Relaxed crystal structures

VO(OH)2 (Ima2), relaxed in r2SCAN+rVV10:
{"group": "Ima2", "cell": {"a": 5.973, "b": 8.733, "c": 3.813}, "sites": [["V", "4a", 0, 0, 0.08], ["O", "4a", 0, 0, 0.5073], ["O", "4b", 0.25, 0.1501, 0.0068], ["O", "4b", 0.25, 0.8512, 0.0133], ["H", "4b", 0.25, 0.2328, 0.1899], ["H", "4b", 0.25, 0.7812, 0.8062]]}

TiO(OH)2 (Ima2), relaxed in r2SCAN+rVV10:
{"group": "Ima2", "cell": {"a": 6.138, "b": 8.78, "c": 3.82}, "sites": [["Ti", "4a", 0, 0, 0.06], ["O", "4a", 0, 0, 0.5066], ["O", "4b", 0.25, 0.1516, 0.0142], ["O", "4b", 0.25, 0.8508, 0.0084], ["H", "4b", 0.25, 0.227, 0.2127], ["H", "4b", 0.25, 0.7882, 0.7908]]}

TaWO5(OH) (P1), relaxed in r2SCAN+rVV10:
{"group": "P1", "cell": {"a": 5.373, "b": 5.437, "c": 5.403, "alpha": 56.05, "beta": 57.83, "gamma": 56.97}, "sites": [["Ta", "1a", 0.0125, 0.0125, 0.9625], ["W", "1a", 0.508, 0.5226, 0.4758], ["O", "1a", 0.7555, 0.1036, 0.3704], ["O", "1a", 0.262, 0.8335, 0.6319], ["O", "1a", 0.3665, 0.7122, 0.1418], ["O", "1a", 0.6547, 0.2257, 0.8302], ["O", "1a", 0.1522, 0.3457, 0.7377], ["O", "1a", 0.8516, 0.6286, 0.2429], ["H", "1a", 0.7689, -0.0837, 0.5627]]}

TaWO5(OH) (Cm), relaxed in r2SCAN+rVV10:
{"group": "Cm", "cell": {"a": 7.738, "b": 7.591, "c": 5.4, "beta": 135.57}, "sites": [["Ta", "2a", 0.975, 0, 0.975], ["W", "2a", 0.4857, 0, 0.9721], ["O", "2a", 0.311, 0, 0.1494], ["O", "2a", 0.6733, 0, 0.8809], ["O", "2a", 0.191, 0, 0.5213], ["O", "2a", 0.7907, 0, 0.5014], ["O", "4b", -0.0081, 0.2555, 0.0226], ["H", "2a", 0.4446, 0, 0.4087]]}

AlO(OH) (R3m), relaxed in r2SCAN+rVV10:
{"group": "R3m", "cell": {"a": 2.849, "c": 13.313}, "sites": [["Al", "3a", 0, 0, 0], ["O", "3a", 0, 0, 0.3991], ["O", "3a", 0, 0, 0.5883], ["H", "3a", 0, 0, 0.5107]]}

FeO(OH) (R3m), relaxed in r2SCAN:
{"group": "R3m", "cell": {"a": 3.044, "c": 14.02}, "sites": [["Fe", "3a", 0, 0, 0], ["O", "3a", 0, 0, 0.3954], ["O", "3a", 0, 0, 0.5851], ["H", "3a", 0, 0, 0.5142]]}

ScGaO2(OH)2 (Pm), relaxed in r2SCAN+rVV10:
{"group": "Pm", "cell": {"a": 5.365, "b": 3.098, "c": 4.96, "beta": 111.52}, "sites": [["Sc", "1a", 0, 0, 0], ["Ga", "1b", 0.4962, 0.5, -0.0091], ["O", "1a", 0.4111, 0, 0.1882], ["O", "1b", 0.8843, 0.5, 0.1915], ["O", "1a", 0.5692, 0, 0.7517], ["O", "1b", 0.0929, 0.5, 0.7505], ["H", "1a", 0.5035, 0, 0.5331], ["H", "1b", 0.0162, 0.5, 0.5321]]}

GaO(OH) (P21/m), relaxed in r2SCAN+rVV10:
{"group": "P2_1/m", "cell": {"a": 5.157, "b": 2.98, "c": 4.822, "beta": 110.95}, "sites": [["Ga", "2e", 0.7575, 0.25, -0.0117], ["O", "2e", 0.1584, 0.25, 0.2246], ["O", "2e", 0.3454, 0.25, 0.7826], ["H", "2e", 0.2661, 0.25, 0.5521]]}
